Relaxed crystal structures

Mg2TeSe (I-42d), relaxed in r2SCAN:
{"group": "I-42d", "cell": {"a": 6.212, "c": 12.363}, "sites": [["Se", "4a", 0, 0, 0], ["Te", "4b", 0, 0, 0.5], ["Mg", "8d", 0.2229, 0.25, 0.125]]}

Zn4TeSeS2 (I-4), relaxed in r2SCAN:
{"group": "I-4", "cell": {"a": 5.644, "c": 11.249}, "sites": [["S", "2a", 0, 0, 0], ["Te", "2b", 0, 0, 0.5], ["S", "2c", 0, 0.5, 0.25], ["Se", "2d", 0, 0.5, 0.75], ["Zn", "8g", 0.2219, 0.2389, 0.1295]]}

Be4TeSe3 (I-42m), relaxed in r2SCAN:
{"group": "I-42m", "cell": {"a": 5.29, "c": 10.569}, "sites": [["Te", "2a", 0, 0, 0], ["Se", "2b", 0, 0, 0.5], ["Se", "4d", 0, 0.5, 0.25], ["Be", "8i", 0.2634, 0.2634, 0.13]]}

MgZn2Te2Se (P3m1), relaxed in r2SCAN:
{"group": "P3m1", "cell": {"a": 4.294, "c": 10.497}, "sites": [["Zn", "1a", 0, 0, 0], ["Te", "1b", "1/3", "2/3", 0.0856], ["Zn", "1b", "1/3", "2/3", 0.3376], ["Te", "1c", "2/3", "1/3", 0.4241], ["Mg", "1c", "2/3", "1/3", 0.692], ["Se", "1a", 0, 0, 0.7648]]}

Mg2Zn2Te3Se (P-4m2), relaxed in r2SCAN:
{"group": "P-4m2", "cell": {"a": 4.356, "c": 12.321}, "sites": [["Te", "1a", 0, 0, 0], ["Zn", "2g", 0, 0.5, 0.123], ["Te", "2f", 0.5, 0.5, 0.2458], ["Mg", "2g", 0, 0.5, 0.6157], ["Se", "1d", 0, 0, 0.5]]}

Be5Te4Se (I-4), relaxed in HSEsol:
{"group": "I-4", "cell": {"a": 8.695, "c": 5.497}, "sites": [["Se", "2a", 0, 0, 0], ["Te", "8g", 0.2034, 0.3993, 0.0001], ["Be", "8g", 0.0944, 0.1895, 0.2332], ["Be", "2d", 0, 0.5, 0.75]]}

Zn5Te4Se (I-4), relaxed in HSEsol:
{"group": "I-4", "cell": {"a": 9.454, "c": 5.981}, "sites": [["Se", "2a", 0, 0, 0], ["Te", "8g", 0.2036, 0.3996, 0.0002], ["Zn", "8g", 0.0953, 0.1914, 0.2348], ["Zn", "2d", 0, 0.5, 0.75]]}

Cu3TaTeSe3 (R3m), relaxed in HSEsol:
{"group": "R3m", "cell": {"a": 8.17, "c": 9.689}, "sites": [["Ta", "3a", 0, 0, 0], ["Te", "3a", 0, 0, 0.2712], ["Se", "9b", 0.8393, 0.1607, 0.9155], ["Cu", "9b", 0.832, 0.168, 0.1659]]}

Cu3TaTeSeS2 (Cm), relaxed in HSEsol:
{"group": "Cm", "cell": {"a": 7.79, "b": 8.158, "c": 5.622, "beta": 91.96}, "sites": [["Ta", "2a", 0, 0, 0], ["Cu", "2a", 0.9982, 0, 0.5066], ["Cu", "4b", 0.2503, 0.251, 0.9861], ["Te", "2a", 0.2797, 0, 0.2729], ["Se", "2a", 0.7473, 0, 0.2363], ["S", "4b", -0.004, 0.2272, 0.7617]]}

Zn5Te4Se (C2), relaxed in r2SCAN:
{"group": "C2", "cell": {"a": 13.463, "b": 6.025, "c": 13.473, "beta": 89.98}, "sites": [["Te", "2a", 0, 0, 0], ["Te", "4c", 0.8, 0.5006, 0.0992], ["Se", "4c", 0.5991, 0.0008, 0.1993], ["Te", "4c", 0.4004, 0.4995, 0.2973], ["Te", "4c", 0.1995, -0.0005, 0.3957], ["Te", "2b", 0, 0.5005, 0.5], ["Zn", "4c", 0.1487, 0.739, 0.0568], ["Zn", "4c", 0.9559, 0.2626, 0.1516], ["Zn", "4c", 0.7433, 0.7652, 0.2448], ["Zn", "4c", 0.5511, 0.238, 0.3428], ["Zn", "4c", 0.3505, 0.7456, 0.4502]]}

Zn5Te4Se (P21), relaxed in r2SCAN:
{"group": "P2_1", "cell": {"a": 7.36, "b": 6.995, "c": 11.241, "beta": 109.15}, "sites": [["Se", "2a", 0.2687, 0.375, 0.2003], ["Te", "2a", 0.6676, 0.3748, -0.0007], ["Te", "2a", 0.0623, 0.374, 0.8054], ["Te", "2a", 0.4673, 0.3744, 0.5982], ["Te", "2a", 0.8659, 0.3734, 0.396], ["Zn", "2a", 0.2716, 0.0207, 0.2014], ["Zn", "2a", 0.667, 0.9958, 0.9889], ["Zn", "2a", 0.0485, 0.9952, 0.8018], ["Zn", "2a", 0.4777, 0.9961, 0.6107], ["Zn", "2a", 0.8692, -0.0036, 0.3976]]}
